Relaxed surfaces of SiMg2O4 (Pbam)

Miller indices refer to the conventional cell with roughly a = 5.0 Å, b = 8.8 Å, c = 2.8 Å. A slab's termination, or an adsorbate's site, needn't be the most stable one. Unless it was free, the lattice is the bulk crystal's, which may come from another functional.

A (111) slab (20 Mg, 40 O and 10 Si atoms), relaxed in r2SCAN:
70
Lattice="5.7254 0 0 1.3762 9.1157 0 0 0 25.2827" pbc="T T F"
O 5.976 2.114 7.108
O 2.731 3.192 7.056
Mg 1.099 6.586 7.497
Mg 4.071 1.899 7.603
O 6.08 8.367 7.592
O 4.88 6.252 7.661
O 2.474 0.261 7.887
Si 1.31 3.084 7.852
Mg 3.443 4.867 8.063
Si 4.526 7.87 8.121
Mg 0.499 0.331 8.276
O 1.316 4.745 8.303
O 2.743 7.145 8.425
O 4.657 3.572 8.938
O 1.46 2.434 9.382
O 4.607 1.205 9.506
Mg 5.503 5.411 9.61
O 4.647 7.763 9.824
Mg 2.614 0.906 9.925
O 3.559 5.517 10.181
Si 4.969 2.672 10.326
Si 2.926 7.126 10.262
O 2.378 8.783 10.305
Mg 2.049 4.165 10.553
O 1.299 6.486 10.747
Mg 6.169 8.705 10.815
O 5.818 4.003 11.057
O 3.465 2.882 11.176
O 3.153 0.489 11.835
O 5.423 1.688 11.851
Mg 4.183 4.995 12.104
O 3.232 7.103 12.103
Mg 1.182 0.356 12.323
Si 3.771 1.932 12.641
O 2.207 4.865 12.583
Si 1.597 6.489 12.641
O 6.712 8.114 12.7
Mg 0.635 3.507 12.96
O 5.687 5.875 13.18
Mg 4.736 7.984 13.178
O 2.12 2.175 13.432
O 4.39 3.374 13.447
O 4.078 0.981 14.107
O 3.101 8.975 14.226
Mg 2.75 4.274 14.467
O 1.895 6.493 14.536
Mg 6.87 8.813 14.729
Si 2.574 1.191 14.957
O 0.816 4.196 14.978
Si 5.993 5.853 15.02
O 5.36 7.462 15.101
Mg 4.929 2.957 15.358
O 4.272 5.216 15.459
Mg 3.416 7.568 15.673
O 2.936 2.658 15.777
O 0.358 1.429 15.901
O 2.886 0.291 16.345
O 6.177 5.834 16.857
Mg 1.318 3.532 17.007
O 1.878 8.234 16.979
Si 4.393 5.109 17.161
Mg 5.476 8.112 17.22
Si 0.508 0.779 17.431
O 5.069 3.602 17.396
O 4.039 6.726 17.622
Mg 3.472 1.964 17.68
O 2.839 4.612 17.691
Mg 2.095 6.392 17.786
O 4.812 0.671 18.227
O 1.567 1.749 18.175

A (101) slab (20 Mg, 40 O and 10 Si atoms), relaxed in r2SCAN:
70
Lattice="5.7254 0 0 0 8.7813 0 0 0 26.6762" pbc="T T F"
O 0.099 2.946 7.438
O 2.46 3.941 7.483
Mg 3.216 5.673 7.794
Mg 3.912 2.695 7.903
Si 0.88 4.284 8.019
O 1.253 5.987 7.967
O 4.736 0.316 8.579
O 2.484 1.403 8.602
O 4.862 4.96 8.578
Mg 5.592 7.208 8.848
Mg 0.517 1.519 8.929
O 3.487 7.149 9.147
Si 3.195 0.053 9.25
O 1.062 4.002 9.715
O 1.384 8.264 9.809
O 4.493 2.85 9.902
Mg 1.943 6.142 10.148
Si 5.082 4.452 10.282
Mg 2.551 2.832 10.394
O 5.722 6.061 10.647
O 3.359 0.381 10.916
O 3.46 4.93 10.969
O 1.036 1.597 11.086
Mg 4.199 7.155 11.409
Si 1.573 8.767 11.515
Mg 4.788 1.705 11.57
O 2.227 7.178 11.891
O 5.405 3.971 12.046
O 5.686 8.325 12.201
O 3.149 2.824 12.341
Mg 0.628 6.026 12.622
Si 3.758 4.419 12.735
Mg 1.188 2.787 12.839
O 4.382 6.013 13.124
O 1.887 0.474 13.264
O 2.105 4.864 13.413
O 5.336 1.622 13.552
Mg 2.804 7.177 13.838
Si 0.235 0.028 13.941
Mg 3.364 1.636 14.054
O 0.843 7.215 14.335
O 4.031 3.934 14.475
O 4.313 8.361 14.63
O 1.766 2.788 14.785
Mg 4.93 6.096 15.106
Si 2.419 4.376 15.161
Mg 5.519 2.764 15.268
O 2.956 5.987 15.59
O 0.532 0.54 15.708
O 0.633 4.771 15.761
O 3.996 1.671 16.029
Mg 1.441 7.222 16.283
Si 4.636 0.061 16.394
Mg 2.049 1.751 16.528
O 5.225 7.24 16.775
O 2.608 3.874 16.867
O 2.931 8.392 16.961
Si 0.797 4.444 17.426
O 0.505 2.759 17.529
Mg 3.476 5.91 17.747
Mg 4.125 2.818 17.828
O 4.856 0.57 18.098
O 4.982 4.706 18.097
O 1.508 5.793 18.074
O 2.739 1.597 18.709
Si 3.112 8.675 18.657
Mg 0.08 7.086 18.774
Mg 0.776 1.282 18.882
O 3.893 7.337 19.238
O 1.532 8.332 19.193

A (021) slab (20 Mg, 40 O and 10 Si atoms), relaxed in r2SCAN with the first 26 atoms held:
70
Lattice="4.9901 0 0 0 10.4224 0 0 0 25.6669" pbc="T T F"
Mg 0.319 0.068 10.779
Mg 2.176 5.279 10.779
O 3.188 3.54 11.334
O 4.297 8.752 11.334
O 3.616 1.058 11.412
O 3.869 6.269 11.412
O 1.374 1.805 11.89
O 1.121 7.016 11.89
O 0.693 4.533 11.968
O 1.802 9.745 11.968
Mg 4.671 2.795 12.522
Mg 2.814 8.006 12.522
Si 2.495 0.675 12.833
Si 0 5.887 12.833
Mg 2.176 3.767 13.144
Mg 0.319 8.979 13.144
O 3.188 2.029 13.699
O 4.297 7.24 13.699
O 3.869 4.757 13.777
O 3.616 9.968 13.777
O 1.374 0.293 14.255
O 0.693 3.022 14.333
O 1.121 5.504 14.255
O 1.802 8.233 14.333
Mg 4.671 1.283 14.887
Mg 2.814 6.494 14.887
O 2.071 2.787 7.104
O 0.424 7.998 7.104
O 0.894 0.297 7.247
O 1.601 5.508 7.247
Mg 2.724 1.008 7.714
Mg 4.761 6.219 7.714
Si 2.276 4.186 7.89
Si 0.219 9.397 7.89
Mg 0.541 2.065 8.265
O 3.775 4.683 8.296
Mg 1.954 7.276 8.265
O 3.71 9.894 8.296
O 3.919 2.257 9.271
O 3.566 7.468 9.271
O 1.535 3.745 9.36
O 0.96 8.956 9.36
O 1.743 1.076 9.573
O 0.752 6.287 9.573
Mg 4.71 4.253 10.012
Mg 2.775 9.464 10.012
Si 2.691 2.14 10.466
Si 4.794 7.351 10.466
Si 0.196 4.422 15.2
Si 2.299 9.634 15.2
Mg 2.215 2.309 15.655
Mg 0.28 7.52 15.655
O 3.247 0.275 16.094
O 4.238 5.486 16.094
O 4.03 2.817 16.307
O 3.455 8.028 16.307
O 1.424 4.305 16.396
O 1.071 9.517 16.396
O 1.28 1.879 17.371
Mg 3.036 4.497 17.402
O 1.215 7.09 17.371
Mg 4.449 9.709 17.402
Si 4.771 2.376 17.777
Si 2.714 7.588 17.777
Mg 2.266 0.343 17.953
Mg 0.229 5.554 17.953
O 4.096 1.054 18.42
O 3.389 6.265 18.42
O 4.566 3.775 18.563
O 2.919 8.986 18.563

A (011) slab (16 Mg, 32 O and 8 Si atoms), relaxed in r2SCAN with the first 22 atoms held:
56
Lattice="4.9901 0 0 0 9.219 0 0 0 24.6631" pbc="T T F"
Si 0 7.51 10.326
O 1.374 3.323 10.461
Mg 4.671 4.441 10.819
O 4.297 9.039 10.815
O 1.802 0.943 11.174
Mg 2.176 5.541 11.171
O 3.869 6.66 11.528
Si 2.495 2.473 11.663
O 1.121 7.505 11.798
O 3.188 4.003 12.152
Mg 2.814 8.624 12.156
Mg 0.319 0.504 12.507
O 0.693 5.125 12.511
O 3.616 1.623 12.865
Si 0 6.655 13
O 1.374 2.468 13.135
Mg 4.671 3.587 13.493
O 4.297 8.185 13.489
O 1.802 0.088 13.848
Mg 2.176 4.687 13.844
O 3.869 5.805 14.202
Si 2.495 1.618 14.337
O 4.846 0.243 7.022
Mg 0.529 2.099 7.146
O 0.568 6.701 7.135
O 1.614 4.113 7.742
O 4.037 3.105 7.795
Si 0.048 8.088 7.776
Mg 4.863 4.914 8.025
Mg 2.134 6.177 8.361
O 1.872 1.733 8.496
Si 2.672 3.271 8.804
O 3.718 7.641 8.753
O 1.046 8.341 9.135
Mg 2.753 0.237 9.432
O 3.277 4.868 9.394
O 0.681 5.997 9.799
Mg 0.401 1.627 9.923
O 3.62 2.444 10.242
O 1.125 6.684 14.422
Mg 2.896 7.501 14.74
O 3.176 3.131 14.864
Mg 0.258 8.891 15.231
O 0.782 4.26 15.269
O 3.541 0.787 15.528
O 1.223 1.487 15.91
Si 0.176 5.857 15.859
O 4.367 7.395 16.167
Mg 4.629 2.951 16.302
Mg 2.368 4.214 16.638
Si 2.543 1.04 16.887
O 4.109 5.015 16.922
O 1.542 6.023 16.868
O 3.063 2.427 17.528
Mg 3.024 7.029 17.518
O 2.351 8.885 17.642

A (101) slab (40 Mg, 80 O and 20 Si atoms), relaxed in r2SCAN:
140
Lattice="8.7813 0 0 0 11.4507 0 0 0 26.6762" pbc="T T F"
O 5.291 5.156 6.995
O 1.263 1.975 7.36
O 8.729 5.631 7.36
O 1.607 7.775 7.484
O 0.483 10.836 7.504
Mg 7.065 4.645 7.557
Mg 7.457 10.179 7.621
O 7.268 0.82 7.815
O 7.662 8.152 7.752
Si 0.148 0.953 7.938
Mg 1.129 3.936 7.888
Si 0.197 7.139 7.923
Mg 2.017 9.65 7.917
O 4.205 2.889 8.119
Si 4.474 4.506 8.228
O 2.971 5.215 8.459
O 4.009 9.024 8.474
O 8.098 3.278 8.596
O 2.979 11.239 8.622
Mg 2.795 1.76 8.846
Mg 6.045 2.219 8.773
Mg 3.161 7.218 8.814
Mg 5.892 8.134 8.841
O 6.07 10.118 9.111
Si 4.373 10.55 9.241
O 5.841 4.354 9.279
O 0.323 1.024 9.624
O 0.299 6.894 9.601
O 4.953 0.74 9.79
O 1.501 3.344 9.832
O 4.947 6.749 9.802
O 1.369 9.17 9.843
Mg 7.095 0.173 10.169
Si 8.621 2.889 10.232
Mg 6.984 5.869 10.21
Mg 1.958 5.223 10.364
Mg 1.578 11.105 10.371
Si 0.004 8.448 10.523
O 7.077 2.152 10.592
O 7.16 7.915 10.573
O 3.994 10.255 10.875
O 8.199 4.45 10.977
O 2.785 6.93 10.997
O 8.191 10.087 11.036
O 2.793 1.148 11.058
O 3.856 4.634 11.101
Mg 5.756 3.712 11.276
Si 4.381 6.263 11.403
Mg 6.012 9.41 11.446
Si 4.383 0.599 11.541
Mg 2.712 8.849 11.538
Mg 2.681 3.093 11.616
O 5.958 5.683 11.883
O 5.967 11.381 11.897
O 0.362 2.491 12.006
O 0.464 8.143 12.103
O 4.808 2.194 12.195
O 4.859 7.931 12.214
O 1.508 4.74 12.331
O 1.53 10.487 12.309
Mg 7.097 1.596 12.603
Si 8.689 4.161 12.694
Mg 7.065 7.238 12.663
Mg 1.682 6.666 12.821
Si 8.723 9.914 12.798
Mg 1.519 1.018 12.858
O 7.102 3.539 13.1
O 7.166 9.191 13.157
O 3.866 0.28 13.25
O 3.845 6.046 13.293
O 8.236 0.037 13.383
O 8.256 5.802 13.426
O 2.776 8.342 13.52
O 2.711 2.543 13.576
Mg 5.91 5.064 13.819
Si 4.332 7.619 13.878
Mg 6.073 10.867 13.856
Si 4.298 1.921 13.983
Mg 2.674 10.295 14.013
Mg 2.707 4.487 14.073
O 5.899 1.342 14.345
O 5.92 7.046 14.368
O 0.417 3.888 14.482
O 0.469 9.602 14.462
O 4.855 9.39 14.573
O 4.752 3.591 14.67
O 1.568 0.399 14.793
O 1.576 6.152 14.779
Mg 7.071 2.989 15.06
Si 8.774 5.483 15.135
Mg 7.103 8.684 15.138
Mg 1.621 8.123 15.23
Si 8.771 11.27 15.273
Mg 1.366 2.37 15.4
O 8.247 1.449 15.575
O 7.183 4.934 15.619
O 3.8 7.446 15.641
O 3.809 1.633 15.699
O 7.176 10.603 15.68
O 8.385 7.278 15.801
O 2.686 3.93 16.084
O 2.769 9.618 16.103
Si 4.395 9.085 16.153
Mg 6.348 0.86 16.312
Mg 5.969 6.428 16.305
Si 4.23 3.193 16.444
Mg 2.593 0.213 16.466
Mg 2.705 5.909 16.507
O 5.892 2.739 16.844
O 5.76 8.363 16.833
O 0.562 5.342 16.886
O 0.557 10.784 16.875
O 4.713 5.058 17.053
O 4.69 10.64 17.076
O 1.451 1.728 17.398
Si 8.763 6.983 17.435
O 1.68 7.415 17.565
Mg 7.185 4.323 17.83
Mg 1.502 9.399 17.835
Mg 1.654 3.864 17.903
Mg 7.552 10.315 17.862
O 3.707 2.804 18.08
O 7.37 6.294 18.055
O 7.362 0.867 18.218
O 8.4 8.509 18.202
Si 0.084 1.577 18.448
O 8.596 3.193 18.558
Si 4.539 5.13 18.738
Mg 5.52 2.147 18.788
Mg 6.407 7.883 18.76
Si 4.587 10.394 18.754
O 2.877 5.263 18.861
O 3.271 9.381 18.924
Mg 2.675 1.437 19.119
Mg 3.066 7.354 19.055
O 4.874 6.697 19.172
O 5.997 9.758 19.192
O 4.338 0.452 19.316
O 5.653 4.108 19.316
O 0.901 0.926 19.681
